Relaxed structures from a DFT study of a Si dangling bond (backed by two Si and one O) near the interface of HfO2 on Si(001)

They can include metastable forms and reference structures, such as a clean host or a free molecule. Learned potentials proposed many of the starting structures, and made any amorphous part.

A reaction's end (H5Hf39O90Si104, charge +1), relaxed in r2SCAN:
238
Lattice="10.8885 0 0 0 10.8885 0 -0.3885 -0.5417 31.6355" pbc="T T T"
O 1.382 9.247 0.108
O 1.203 4.118 0.25
Si 7.621 8.35 0.342
Si 0.203 10.406 0.404
Si 5.347 10.694 0.416
Si 2.417 3.041 0.518
Si -0.002 5.162 0.645
Si 7.436 3.164 0.71
Si 5.813 4.96 0.702
Si 2.438 8.149 0.789
Si 1.261 1.268 1.661
Si 9.333 9.425 1.664
Si 6.544 1.311 1.82
Si 9.311 3.993 1.899
Si 3.976 4.073 1.916
Si 6.7 6.769 1.877
Si 3.951 9.493 1.912
Si 1.137 6.691 2.011
Si 8.029 -0.052 3.085
Si 10.734 2.563 3.122
Si 2.559 -0.004 3.193
Si 5.305 8.095 3.235
Si 10.623 8.12 3.208
Si 5.227 2.63 3.27
Si 2.602 5.396 3.289
Si 8.059 5.441 3.276
Si 9.364 1.271 4.526
Si 1.196 3.97 4.529
Si 1.159 9.494 4.521
Si 6.688 9.491 4.523
Si 3.891 1.295 4.632
Si 6.637 4.036 4.561
Si 3.925 6.775 4.625
Si 9.383 6.767 4.655
Si 5.307 -0.069 5.916
Si 10.705 -0.063 5.922
Si 8.015 2.66 5.894
Si 10.767 5.365 5.923
Si 2.527 8.14 5.918
Si 7.998 8.14 5.947
Si 2.535 2.666 5.959
Si 5.283 5.387 5.951
Si 1.171 1.302 7.291
Si 6.653 1.306 7.285
Si 3.911 4.031 7.314
Si 9.375 4.022 7.263
Si 1.211 6.745 7.302
Si 6.642 6.77 7.291
Si 3.92 9.476 7.269
Si 9.362 9.478 7.317
Si 2.561 -0.049 8.619
Si 10.72 2.677 8.647
Si 8.024 5.402 8.612
Si 5.262 8.111 8.643
Si 8 -0.049 8.675
Si 5.287 2.663 8.656
Si 2.567 5.397 8.687
Si 10.723 8.104 8.661
Si 3.895 1.3 10.007
Si 9.371 1.33 10.016
Si 1.187 4.024 10.034
Si 6.668 4.061 9.976
Si 9.363 6.733 10.021
Si 3.942 6.756 10.041
Si 1.223 9.477 9.989
Si 6.608 9.47 10.019
Si -0.12 -0.027 11.338
Si 8.026 2.731 11.348
Si 5.234 -0.055 11.38
Si 2.552 2.657 11.394
Si 5.314 5.378 11.379
Si 10.73 5.391 11.406
Si 2.572 8.132 11.371
Si 7.953 8.068 11.358
Si 6.587 1.41 12.629
Si 9.361 9.477 12.584
Si 3.944 4.015 12.728
Si 1.249 6.752 12.73
Si 1.204 1.307 12.795
Si 9.374 4.043 12.797
Si 6.632 6.711 12.808
Si 3.891 9.469 12.794
Si 7.994 0.027 13.809
Si 10.697 8.135 13.958
Si 5.279 2.681 14.139
Si 2.656 5.396 14.101
Si 5.229 8.067 14.145
Si 2.553 -0.044 14.197
Si -0.115 2.711 14.171
Si 8.004 5.355 14.208
Si 6.689 9.579 15.157
Si 9.246 1.307 15.299
Si 9.476 6.755 15.412
Si 1.128 9.407 15.431
Si 1.321 4.077 15.526
Si 3.97 1.292 15.576
Si 6.603 4.01 15.614
Si 3.931 6.711 15.645
Si 8.126 8.334 16.436
Si 10.336 10.594 16.556
Si 0.345 5.858 16.715
Si 1.991 7.609 16.663
Si 5.564 -0.026 16.757
Si 7.693 2.279 16.791
Si 2.925 2.955 16.905
Si 5.154 5.195 17.112
O 9.187 9.481 17.207
O 6.651 1.091 17.34
O 6.998 7.646 17.346
O 4.044 4.009 17.597
O 10.594 0.431 18.02
H 8.397 2.823 17.979
O 5.012 9.886 17.98
H 2.165 8.041 18.068
O -0.015 5.417 18.23
O 2.373 2.324 18.315
O 5.743 5.756 18.542
Hf 5.973 8.005 19.029
Hf 9.224 10.241 19.298
O 7.705 9.002 19.422
Hf 0.987 1.401 19.458
O 3.904 7.892 19.58
O 1.668 10.3 19.55
Hf 3.67 10.001 19.706
O 10.573 2.847 19.795
O 8.079 0.906 19.892
O 8.578 6.168 19.856
O 4.325 1.061 19.956
O 5.967 3.021 20.028
Hf 10.111 4.867 19.964
Hf 3.937 3.17 20.178
O 10.109 8.755 20.295
Hf 6.819 4.965 20.435
O 2.476 4.561 20.48
O 8.495 3.787 20.648
O 5.471 9.729 20.64
O 10.479 0.388 20.787
Hf 6.245 0.891 20.785
O 6.512 7.141 20.753
O 2.077 1.971 21.077
O 4.809 5.069 21.05
Hf 3.328 6.62 21.122
Hf 8.382 7.856 21.162
Hf 9.198 2.024 21.377
O 0.343 5.292 21.542
Hf 0.849 9.594 21.476
O 1.513 7.659 21.583
O 2.939 10.082 21.647
O 7.592 9.935 21.903
O 7.293 1.963 22.187
O 4.048 2.888 22.233
Hf 1.656 3.816 22.27
O 4.407 7.667 22.331
O 9.133 6.358 22.425
O 6.895 4.946 22.497
O -0.231 2.841 22.561
O 5.239 0.473 22.675
Hf 3.196 0.89 22.732
Hf 5.687 9.112 22.744
O 10.163 8.748 22.833
O 3.03 5.442 22.924
Hf 0.153 6.786 22.989
Hf 5.009 4.537 23.209
O 1.049 -0.244 23.284
O 7.411 7.981 23.25
O 9.21 0.793 23.396
O 2.035 2.269 23.682
Hf 8.614 9.777 23.707
Hf 7.829 6.024 24.008
Hf 0.199 1.497 24.081
Hf 6.772 1.504 24.091
O 0.863 5.072 24.06
O 5.962 3.261 24.429
O 1.62 7.766 24.36
O 3.272 -0.232 24.515
O 5.727 6.013 24.506
O 6.684 10.38 24.485
O 4.959 8.617 24.747
O 9.946 6.694 24.849
Hf 2.618 6.021 24.921
O 3.663 4.273 25.089
O 8.559 4.449 25.216
Hf 1.644 9.611 25.271
O 0.262 2.892 25.53
O 5.127 1.346 25.607
O 8.905 9.639 25.698
O 0.693 0.42 25.813
O 7.998 1.549 25.762
Hf 10.531 4.84 25.765
O 7.657 7.064 25.852
Hf 4.768 10.292 25.885
Hf 5.682 7.277 26.08
Hf 4.415 3.035 26.39
O 3.671 6.867 26.457
O 1.441 5.678 26.551
Hf 9.415 7.786 26.569
Hf 7.825 3.316 26.844
O 0.38 8.722 26.828
O 3.034 9.516 26.83
O 5.971 4.22 26.9
O 6.203 9.224 27.061
Hf 7.963 -0.116 27.264
Hf 0.494 1.885 27.338
O 2.53 2.711 27.34
O 9.802 3.426 27.357
O 9.915 6.027 27.518
O 9.77 0.578 27.861
O 4.512 0.379 27.965
O 7.099 1.725 28.015
Hf 2.408 6.675 28.089
O 6.089 6.767 28.107
O 8.861 8.954 28.186
O 1.426 0.239 28.535
O 3.708 5.291 28.616
Hf -0.173 9.831 28.622
O 7.855 4.351 28.749
O 4.763 2.978 28.772
Hf 3.159 10.074 28.807
Hf 5.899 4.916 28.885
Hf 10.132 4.665 29.024
O 0.56 3.012 29.084
O 6.916 -0.431 29.186
Hf 2.538 3.634 29.154
O 1.252 5.409 29.186
O 4.252 8.431 29.188
O 1.539 8.452 29.167
Hf 6.277 8.504 29.181
Hf 5.687 1.221 29.316
H 1.418 8.345 30.142
O 7.439 7.345 30.436
O 10.268 10.179 30.518
O 4.413 -0.054 30.624
O 2.793 2.404 30.716
O 5.326 4.874 30.785
H 7.246 2.281 30.854
O 9.809 5.145 30.918
H 2.71 6.933 31.263
O 6.052 8.987 31.537

A reaction's end (H5Hf39O90Si104, charge +1), relaxed in r2SCAN:
238
Lattice="10.8885 0 0 0 10.8885 0 -0.3885 -0.5417 31.6355" pbc="T T T"
O 6.578 9.65 0.038
O 1.221 4.171 0.289
O 1.368 9.455 0.276
Si 7.688 8.429 0.402
Si 0.138 10.585 0.427
Si 2.434 3.088 0.547
Si 5.52 10.841 0.489
Si 10.841 5.144 0.62
Si 5.88 4.987 0.714
Si 7.509 3.203 0.756
Si 2.302 8.446 1.092
Si 1.257 1.367 1.713
Si 9.363 9.512 1.725
Si 6.642 1.399 1.949
Si 4.026 4.114 1.917
Si 6.74 6.818 1.888
Si 4.081 9.606 1.927
Si 9.334 4.035 1.983
Si 1.131 6.694 1.97
Si 8.082 0.003 3.18
Si 2.569 0.057 3.207
Si 10.766 2.633 3.202
Si 10.672 8.196 3.221
Si 5.26 2.702 3.321
Si 2.643 5.448 3.276
Si 8.081 5.506 3.315
Si 5.346 8.133 3.26
Si 9.41 1.325 4.6
Si 1.238 4.044 4.56
Si 6.666 4.101 4.609
Si 3.948 6.826 4.637
Si 1.202 9.545 4.557
Si 6.716 9.535 4.565
Si 3.928 1.344 4.656
Si 9.428 6.819 4.673
Si 5.331 -0.027 5.947
Si 8.038 2.712 5.936
Si 2.561 8.183 5.945
Si 10.745 -0.019 5.97
Si 2.563 2.714 5.979
Si 5.303 5.443 5.979
Si 10.8 5.42 5.955
Si 8.038 8.189 5.972
Si 1.207 1.351 7.322
Si 6.675 1.35 7.314
Si 3.941 4.074 7.337
Si 9.405 4.071 7.291
Si 1.238 6.794 7.331
Si 6.673 6.814 7.311
Si 3.947 9.518 7.298
Si 9.391 9.521 7.349
Si 2.587 -0.009 8.645
Si 8.046 5.442 8.634
Si 8.02 -0.01 8.699
Si 5.307 2.701 8.682
Si 10.743 2.718 8.67
Si 2.588 5.433 8.707
Si 10.744 8.142 8.69
Si 5.29 8.152 8.663
Si 3.916 1.337 10.03
Si 9.391 1.367 10.033
Si 6.689 4.097 9.994
Si 9.381 6.769 10.044
Si 1.243 9.516 10.009
Si 6.629 9.507 10.042
Si 1.208 4.06 10.055
Si 3.966 6.791 10.055
Si -0.106 0.005 11.353
Si 5.25 -0.025 11.399
Si 2.566 2.688 11.412
Si 8.041 2.761 11.362
Si 5.33 5.407 11.393
Si 10.744 5.42 11.423
Si 7.967 8.098 11.378
Si 2.588 8.161 11.382
Si 6.601 1.439 12.64
Si 9.375 9.506 12.597
Si 3.959 4.044 12.74
Si 1.263 6.78 12.739
Si 1.214 1.335 12.809
Si 9.385 4.068 12.809
Si 6.644 6.737 12.823
Si 3.903 9.495 12.804
Si 8.003 0.052 13.817
Si 10.705 8.155 13.965
Si 5.287 2.701 14.146
Si 2.664 5.42 14.108
Si 2.559 -0.024 14.203
Si -0.112 2.732 14.182
Si 8.011 5.372 14.219
Si 5.233 8.088 14.154
Si 6.694 9.6 15.156
Si 9.249 1.328 15.31
Si 9.483 6.771 15.415
Si 1.135 9.424 15.436
Si 1.325 4.097 15.525
Si 3.975 1.309 15.575
Si 6.609 4.024 15.621
Si 3.935 6.731 15.652
Si 8.118 8.339 16.432
Si 10.334 10.601 16.551
Si 0.35 5.872 16.719
Si 1.993 7.625 16.667
Si 5.56 -0.017 16.754
Si 7.69 2.29 16.803
Si 2.919 2.963 16.901
Si 5.149 5.202 17.108
O 9.186 9.484 17.193
O 6.644 1.102 17.339
O 6.98 7.645 17.322
O 4.036 4.02 17.582
O 10.585 0.431 18.013
H 8.391 2.833 17.993
O 4.999 9.883 17.958
H 2.161 8.061 18.071
O -0.012 5.417 18.226
O 2.363 2.322 18.302
O 5.739 5.756 18.535
Hf 5.964 7.992 19.025
Hf 9.221 10.223 19.288
O 7.704 8.981 19.398
Hf 0.983 1.387 19.451
O 1.653 10.28 19.525
O 3.892 7.867 19.563
Hf 3.655 9.977 19.686
O 10.565 2.831 19.777
O 8.56 6.148 19.826
O 8.073 0.886 19.864
O 4.312 1.038 19.927
O 5.956 3.002 19.999
Hf 10.094 4.851 19.951
Hf 3.927 3.148 20.177
O 10.105 8.729 20.274
Hf 6.808 4.947 20.419
O 2.461 4.533 20.471
O 8.483 3.768 20.631
O 5.464 9.701 20.606
O 6.503 7.128 20.745
O 10.472 0.366 20.772
Hf 6.234 0.867 20.75
O 4.794 5.042 21.033
O 2.072 1.947 21.064
Hf 3.312 6.59 21.111
Hf 8.377 7.837 21.149
Hf 9.188 2.002 21.357
O 0.327 5.262 21.526
Hf 0.838 9.56 21.454
O 1.497 7.627 21.566
O 2.927 10.057 21.621
O 7.587 9.899 21.877
O 7.283 1.936 22.147
O 4.047 2.852 22.224
Hf 1.637 3.786 22.261
O 4.388 7.645 22.308
O 9.112 6.328 22.395
O -0.246 2.807 22.548
O 6.877 4.939 22.47
O 5.234 0.446 22.632
Hf 3.193 0.859 22.717
Hf 5.674 9.08 22.72
O 10.14 8.713 22.813
O 3.017 5.404 22.915
Hf 0.132 6.747 22.977
Hf 5.006 4.499 23.202
O 7.396 7.958 23.238
O 1.031 -0.297 23.266
O 9.188 0.763 23.376
O 2.017 2.229 23.664
Hf 8.597 9.745 23.691
O 0.834 5.018 24.034
Hf 7.8 6.003 23.99
Hf 0.186 1.453 24.066
Hf 6.769 1.482 24.052
O 1.606 7.697 24.337
O 6.038 3.259 24.387
O 6.642 10.348 24.45
O 3.273 -0.274 24.471
O 5.684 5.983 24.491
O 4.942 8.566 24.726
O 9.903 6.645 24.817
Hf 2.595 5.949 24.916
O 3.642 4.193 25.07
O 8.52 4.41 25.168
Hf 1.632 9.558 25.219
O 5.087 1.349 25.535
O 0.217 2.828 25.526
O 7.981 1.504 25.731
Hf 10.476 4.771 25.73
O 8.861 9.596 25.678
O 0.699 0.37 25.785
O 7.609 7.01 25.845
Hf 4.8 10.272 25.831
Hf 5.629 7.237 26.081
Hf 4.323 2.962 26.414
O 1.375 5.585 26.509
O 3.618 6.784 26.479
Hf 9.376 7.749 26.54
O 3.061 9.424 26.731
Hf 7.731 3.295 26.78
O 0.335 8.668 26.753
O 5.868 4.197 26.873
O 6.202 9.194 27.027
Hf 7.988 -0.122 27.26
Hf 0.432 1.793 27.342
O 2.452 2.669 27.342
O 9.711 3.345 27.327
O 9.866 5.962 27.476
O 4.456 0.341 27.897
O 9.798 0.447 27.864
O 7.072 1.722 27.967
Hf 2.232 6.607 28.063
O 6.035 6.754 28.126
O 8.837 8.877 28.188
O 1.398 0.166 28.53
O 4.681 2.962 28.747
O 7.776 4.345 28.694
O 3.599 5.294 28.712
Hf -0.111 9.665 28.689
Hf 3.087 9.887 28.675
Hf 5.799 4.892 28.851
Hf 10.006 4.582 28.979
O 1.668 8.401 28.997
O 6.945 -0.411 29.142
O 0.468 2.944 29.079
Hf 2.441 3.601 29.15
Hf 6.411 8.513 29.145
Hf 5.609 1.176 29.231
O 1.121 5.339 29.181
O 4.464 8.637 29.388
H 9.842 7.605 30.021
H -0.306 7.488 30.065
O 7.532 7.424 30.507
O 10.236 10.271 30.529
O 2.747 2.418 30.73
O 4.623 0.196 30.792
O 5.39 4.862 30.793
H 7.364 2.285 30.936
O 9.699 5.017 30.907

A reaction's end (H5Hf39O90Si104, charge +1), relaxed in HSE06:
238
Lattice="10.8885 0 0 0 10.8885 0 -0.3885 -0.5417 31.6355" pbc="T T T"
O 1.423 9.38 0.169
O 1.256 4.165 0.269
Si 0.215 10.465 0.418
Si 7.747 8.406 0.451
Si 5.519 10.753 0.495
Si 2.44 3.061 0.556
Si 5.887 4.974 0.74
Si 0.027 5.183 0.651
Si 2.472 8.254 0.727
Si 7.51 3.189 0.771
Si 1.273 1.314 1.693
Si 9.413 9.485 1.762
Si 6.648 1.354 1.925
Si 4.032 4.089 1.928
Si 6.759 6.797 1.908
Si 4.028 9.531 1.894
Si 9.369 4.031 1.953
Si 1.202 6.748 1.959
Si 2.613 0.022 3.182
Si 8.104 -0.014 3.174
Si 10.78 2.601 3.17
Si 5.348 8.127 3.246
Si 10.708 8.14 3.232
Si 5.275 2.663 3.309
Si 2.645 5.437 3.267
Si 8.109 5.474 3.312
Si 1.249 4.018 4.538
Si 1.228 9.524 4.535
Si 3.926 1.319 4.644
Si 9.428 1.311 4.588
Si 6.683 4.07 4.59
Si 3.967 6.801 4.626
Si 6.727 9.514 4.552
Si 9.44 6.803 4.674
Si 5.34 -0.045 5.93
Si 10.767 -0.044 5.946
Si 8.053 2.691 5.925
Si 10.81 5.392 5.939
Si 2.576 8.162 5.929
Si 2.575 2.697 5.965
Si 5.319 5.417 5.963
Si 8.043 8.165 5.963
Si 1.217 1.332 7.304
Si 6.685 1.329 7.297
Si 3.949 4.055 7.322
Si 9.416 4.051 7.279
Si 1.251 6.771 7.312
Si 6.681 6.794 7.3
Si 3.96 9.497 7.282
Si 9.404 9.503 7.328
Si 2.596 -0.03 8.626
Si 8.056 5.423 8.619
Si 5.297 8.131 8.65
Si 8.031 -0.029 8.68
Si 5.317 2.681 8.663
Si 10.752 2.696 8.654
Si 2.599 5.416 8.691
Si 10.755 8.121 8.668
Si 3.925 1.317 10.01
Si 9.398 1.349 10.017
Si 1.216 4.042 10.036
Si 6.696 4.078 9.977
Si 3.972 6.774 10.041
Si 9.392 6.751 10.025
Si 1.25 9.498 9.989
Si 6.638 9.489 10.021
Si -0.1 -0.014 11.334
Si 8.048 2.744 11.345
Si 5.258 -0.043 11.379
Si 2.573 2.667 11.389
Si -0.137 5.402 11.404
Si 5.336 5.389 11.374
Si 2.594 8.145 11.365
Si 7.975 8.08 11.354
Si 6.606 1.423 12.621
Si 9.378 9.489 12.575
Si 3.963 4.024 12.716
Si 1.268 6.764 12.72
Si 1.22 1.318 12.787
Si 9.392 4.053 12.791
Si 6.651 6.722 12.798
Si 3.908 9.48 12.786
Si 8.004 0.032 13.796
Si 10.708 8.142 13.942
Si 5.289 2.687 14.125
Si 2.667 5.399 14.083
Si 5.239 8.071 14.13
Si 2.562 -0.038 14.185
Si -0.104 2.715 14.159
Si 8.015 5.361 14.195
Si 6.692 9.586 15.143
Si 9.255 1.309 15.282
Si 9.483 6.765 15.391
Si 1.134 9.41 15.414
Si 1.329 4.084 15.506
Si 3.977 1.3 15.557
Si 6.609 4.016 15.594
Si 3.939 6.709 15.62
Si 8.125 8.337 16.418
Si 10.336 10.59 16.539
Si 1.997 7.604 16.631
Si 5.561 -0.022 16.74
Si 0.346 5.861 16.69
Si 7.692 2.279 16.759
Si 2.926 2.958 16.886
Si 5.153 5.193 17.091
O 9.186 9.481 17.192
O 6.651 1.096 17.308
O 7 7.661 17.335
O 4.042 4.013 17.572
O 10.59 0.422 18.005
H 8.393 2.814 17.952
H 2.185 8.032 18.034
O 5.007 9.901 17.973
O -0.032 5.418 18.199
O 2.367 2.324 18.293
O 5.739 5.756 18.521
Hf 5.966 8.001 19.014
Hf 9.217 10.231 19.279
Hf 0.982 1.394 19.435
O 7.697 8.994 19.423
O 1.659 10.295 19.536
O 3.894 7.891 19.575
Hf 3.662 9.995 19.699
O 10.565 2.838 19.782
O 8.069 0.885 19.885
Hf 10.096 4.86 19.93
O 8.568 6.162 19.857
O 4.308 1.057 19.97
O 5.943 3.013 20.038
Hf 3.918 3.169 20.183
O 10.091 8.752 20.289
Hf 6.801 4.961 20.428
O 2.457 4.561 20.486
O 8.481 3.78 20.616
O 5.456 9.727 20.638
O 6.499 7.13 20.734
O 10.474 0.381 20.764
Hf 6.233 0.884 20.775
O 4.787 5.063 21.043
O 2.066 1.975 21.057
Hf 3.313 6.613 21.12
Hf 8.363 7.848 21.154
Hf 9.19 2.02 21.346
O 0.306 5.275 21.526
Hf 0.828 9.577 21.456
O 1.486 7.644 21.578
O 2.913 10.081 21.632
O 7.56 9.918 21.916
O 7.297 1.947 22.17
O 4.021 2.887 22.234
Hf 1.627 3.806 22.262
O 4.385 7.666 22.324
O 9.097 6.353 22.426
O 6.861 4.952 22.486
O -0.252 2.815 22.553
O 5.231 0.484 22.661
Hf 3.187 0.888 22.708
Hf 5.66 9.103 22.747
O 10.128 8.73 22.824
O 3.008 5.433 22.925
Hf 0.118 6.763 22.98
Hf 4.987 4.527 23.212
O 1.026 -0.287 23.285
O 7.377 7.973 23.253
O 9.198 0.761 23.396
O 2.006 2.241 23.659
Hf 8.584 9.756 23.706
O 0.826 5.045 24.04
Hf 7.778 6.017 24.005
Hf 0.18 1.466 24.066
Hf 6.744 1.503 24.063
O 5.986 3.264 24.402
O 1.586 7.725 24.357
O 3.28 -0.263 24.474
O 5.674 6.002 24.518
O 6.635 10.376 24.48
O 9.892 6.653 24.836
O 4.944 8.58 24.769
Hf 2.584 5.981 24.921
O 3.625 4.229 25.085
O 8.507 4.426 25.193
Hf 1.636 9.596 25.209
O 0.21 2.843 25.529
O 5.079 1.363 25.596
O 7.966 1.525 25.746
Hf 10.467 4.782 25.741
O 8.849 9.598 25.704
O 0.698 0.391 25.797
O 7.597 7.021 25.862
Hf 4.796 10.287 25.862
Hf 5.628 7.252 26.121
Hf 4.324 3.002 26.426
O 1.363 5.61 26.504
O 3.605 6.812 26.501
Hf 9.378 7.739 26.536
Hf 7.728 3.321 26.818
O 0.298 8.691 26.783
O 3.043 9.49 26.757
O 5.869 4.229 26.895
O 6.213 9.218 27.051
Hf 7.957 -0.074 27.227
Hf 0.422 1.828 27.338
O 9.716 3.358 27.336
O 2.451 2.675 27.361
O 9.864 5.97 27.494
O 9.787 0.433 27.862
O 4.49 0.303 27.96
O 7.058 1.734 27.977
Hf 2.214 6.595 28.07
O 6.08 6.788 28.192
O 8.764 8.808 28.242
O 1.395 0.179 28.556
O 7.775 4.347 28.709
O 3.601 5.296 28.72
Hf -0.122 9.691 28.682
Hf 3.049 9.958 28.692
O 4.689 2.956 28.758
Hf 5.795 4.9 28.886
Hf 10.016 4.59 29.016
O 1.704 8.421 28.974
O 0.467 2.937 29.083
O 6.976 -0.385 29.154
Hf 2.439 3.592 29.184
O 1.124 5.319 29.166
Hf 6.737 8.5 29.159
Hf 5.627 1.18 29.292
O 4.509 8.566 29.41
H 4.223 7.981 30.121
O 10.221 10.151 30.529
O 7.679 7.404 30.558
O 2.757 2.383 30.731
O 4.618 0.1 30.77
O 5.398 4.87 30.814
H 7.318 2.284 30.929
O 9.78 5.062 30.92
H 2.738 7.042 31.187
O 6.221 9.043 31.607

A reaction's end (H5Hf39O90Si104, charge +1), relaxed in HSE06:
238
Lattice="10.8885 0 0 0 10.8885 0 -0.3885 -0.5417 31.6355" pbc="T T T"
O 6.592 9.662 0.097
O 1.237 4.179 0.313
O 1.407 9.409 0.28
Si 7.692 8.43 0.422
Si 0.175 10.531 0.425
Si 2.439 3.086 0.564
Si 10.878 5.179 0.636
Si 5.561 10.866 0.551
Si 5.892 4.98 0.738
Si 7.528 3.213 0.804
Si 2.355 8.438 1.117
Si 1.262 1.353 1.711
Si 9.385 9.497 1.738
Si 4.036 4.104 1.937
Si 6.743 6.82 1.905
Si 6.676 1.412 2.009
Si 9.36 4.063 1.994
Si 1.156 6.701 2.017
Si 4.098 9.642 1.977
Si 8.116 -0.004 3.203
Si 2.581 0.073 3.23
Si 10.778 2.632 3.199
Si 10.684 8.186 3.245
Si 2.662 5.44 3.303
Si 8.091 5.514 3.33
Si 5.358 8.139 3.281
Si 5.27 2.706 3.352
Si 9.43 1.331 4.612
Si 1.248 4.036 4.57
Si 6.679 4.109 4.623
Si 1.213 9.549 4.568
Si 6.734 9.535 4.58
Si 3.929 1.354 4.682
Si 3.962 6.829 4.655
Si 9.431 6.826 4.694
Si 8.047 2.712 5.942
Si 5.339 -0.027 5.953
Si 10.76 -0.016 5.98
Si 2.57 2.72 6
Si 5.316 5.447 5.994
Si 10.806 5.416 5.958
Si 2.567 8.184 5.953
Si 8.044 8.19 5.991
Si 1.215 1.352 7.333
Si 6.681 1.351 7.316
Si 3.947 4.08 7.347
Si 9.411 4.07 7.294
Si 1.243 6.792 7.334
Si 6.68 6.818 7.326
Si 3.955 9.518 7.301
Si 9.399 9.526 7.356
Si 2.594 -0.012 8.647
Si 8.052 5.44 8.636
Si 8.023 -0.009 8.7
Si 5.312 2.7 8.682
Si 10.746 2.716 8.672
Si 2.591 5.436 8.711
Si 10.749 8.14 8.689
Si 5.292 8.152 8.669
Si 3.921 1.335 10.027
Si 9.393 1.367 10.032
Si 6.693 4.096 9.991
Si 9.386 6.767 10.041
Si 1.247 9.514 10.006
Si 6.631 9.508 10.039
Si 1.21 4.059 10.052
Si 3.967 6.793 10.056
Si -0.106 0.001 11.345
Si 5.25 -0.028 11.395
Si 2.566 2.683 11.402
Si 8.042 2.759 11.357
Si 5.331 5.404 11.385
Si 10.745 5.417 11.417
Si 7.967 8.095 11.367
Si 2.587 8.16 11.378
Si 6.6 1.438 12.63
Si 9.373 9.502 12.583
Si 3.958 4.039 12.724
Si 1.262 6.777 12.729
Si 1.213 1.331 12.796
Si 9.385 4.066 12.8
Si 6.644 6.735 12.809
Si 3.901 9.493 12.796
Si 7.999 0.045 13.8
Si 10.701 8.151 13.948
Si 5.283 2.698 14.129
Si 2.661 5.412 14.089
Si 5.23 8.082 14.137
Si 2.554 -0.028 14.191
Si -0.113 2.726 14.166
Si 8.008 5.37 14.202
Si 6.687 9.596 15.139
Si 9.247 1.319 15.287
Si 9.476 6.771 15.395
Si 1.127 9.417 15.417
Si 1.322 4.093 15.505
Si 3.97 1.308 15.554
Si 6.603 4.023 15.597
Si 3.931 6.719 15.626
Si 8.11 8.339 16.415
Si 10.324 10.591 16.537
Si 1.988 7.611 16.634
Si 5.552 -0.017 16.734
Si 0.34 5.865 16.693
Si 7.684 2.285 16.766
Si 2.915 2.961 16.88
Si 5.144 5.197 17.088
O 9.176 9.48 17.181
O 6.639 1.102 17.302
O 6.974 7.657 17.312
O 4.032 4.016 17.556
O 4.992 9.897 17.949
O 10.577 0.417 17.999
H 8.382 2.82 17.958
H 2.171 8.041 18.037
O -0.035 5.412 18.196
O 2.354 2.319 18.276
O 5.732 5.752 18.513
Hf 5.962 7.991 19.014
Hf 9.211 10.218 19.277
Hf 0.977 1.383 19.429
O 7.701 8.97 19.399
O 1.652 10.283 19.514
O 3.889 7.877 19.553
Hf 3.655 9.982 19.682
O 10.557 2.824 19.764
O 8.556 6.14 19.834
O 8.061 0.872 19.87
O 4.3 1.044 19.941
Hf 10.088 4.843 19.926
O 5.942 2.996 20.02
Hf 3.914 3.155 20.175
O 10.092 8.734 20.273
Hf 6.802 4.945 20.422
O 2.454 4.544 20.466
O 8.477 3.761 20.609
O 5.461 9.711 20.603
O 6.498 7.118 20.73
O 10.468 0.366 20.752
Hf 6.221 0.88 20.757
O 2.062 1.958 21.042
O 4.785 5.044 21.025
Hf 3.305 6.594 21.102
Hf 8.366 7.832 21.147
Hf 9.183 2 21.34
Hf 0.826 9.556 21.439
O 0.309 5.255 21.512
O 1.483 7.624 21.553
O 2.911 10.061 21.609
O 7.577 9.878 21.885
O 7.291 1.925 22.159
O 4.017 2.865 22.214
Hf 1.625 3.786 22.249
O 4.38 7.648 22.297
O 9.098 6.328 22.401
O -0.255 2.797 22.536
O 6.866 4.926 22.472
O 5.225 0.458 22.629
Hf 3.183 0.863 22.698
Hf 5.668 9.077 22.718
O 10.131 8.709 22.81
O 3.005 5.413 22.903
Hf 0.117 6.742 22.967
Hf 4.987 4.505 23.192
O 7.384 7.947 23.24
O 1.026 -0.303 23.258
O 9.19 0.744 23.386
O 2.004 2.224 23.643
Hf 8.584 9.733 23.692
O 0.825 5.019 24.025
Hf 7.789 5.993 23.995
Hf 0.178 1.449 24.054
Hf 6.753 1.477 24.062
O 1.591 7.694 24.32
O 5.964 3.231 24.382
O 6.626 10.344 24.435
O 3.279 -0.275 24.455
O 5.688 5.969 24.492
O 4.946 8.549 24.726
O 9.89 6.628 24.816
Hf 2.577 5.952 24.9
O 3.629 4.208 25.053
O 8.505 4.395 25.184
Hf 1.625 9.562 25.185
O 0.203 2.824 25.513
O 5.097 1.327 25.577
O 7.955 1.496 25.747
Hf 10.465 4.765 25.726
O 8.823 9.581 25.685
O 0.706 0.376 25.769
Hf 4.796 10.251 25.824
O 7.604 6.995 25.853
Hf 5.627 7.22 26.087
Hf 4.338 2.976 26.383
O 1.366 5.578 26.496
O 3.606 6.772 26.471
Hf 9.374 7.741 26.537
O 0.318 8.686 26.705
O 3.053 9.411 26.7
Hf 7.75 3.28 26.82
O 5.887 4.178 26.884
O 6.173 9.159 27.036
Hf 7.994 -0.132 27.276
Hf 0.449 1.801 27.323
O 2.467 2.664 27.326
O 9.733 3.358 27.329
O 9.881 5.963 27.487
O 4.459 0.294 27.925
O 9.807 0.456 27.852
O 7.107 1.707 28.01
Hf 2.225 6.573 28.046
O 6.005 6.738 28.143
O 8.88 8.866 28.194
O 1.413 0.166 28.513
Hf -0.106 9.676 28.649
Hf 3.065 9.861 28.632
O 4.69 2.937 28.744
O 7.785 4.336 28.711
O 3.606 5.266 28.7
Hf 5.797 4.867 28.869
O 1.633 8.376 28.948
Hf 10.028 4.587 28.992
O 6.943 -0.447 29.129
O 0.483 2.933 29.068
Hf 2.457 3.571 29.147
Hf 5.617 1.15 29.241
O 1.145 5.31 29.18
Hf 6.368 8.494 29.162
O 4.423 8.637 29.447
O 7.483 7.426 30.523
O 10.272 10.172 30.522
O 2.745 2.416 30.747
O 5.388 4.831 30.811
O 4.712 0.247 30.86
O 9.767 5.076 30.912
H 7.385 2.281 30.99
H 3.205 7.264 30.977
H 2.727 6.69 31.152
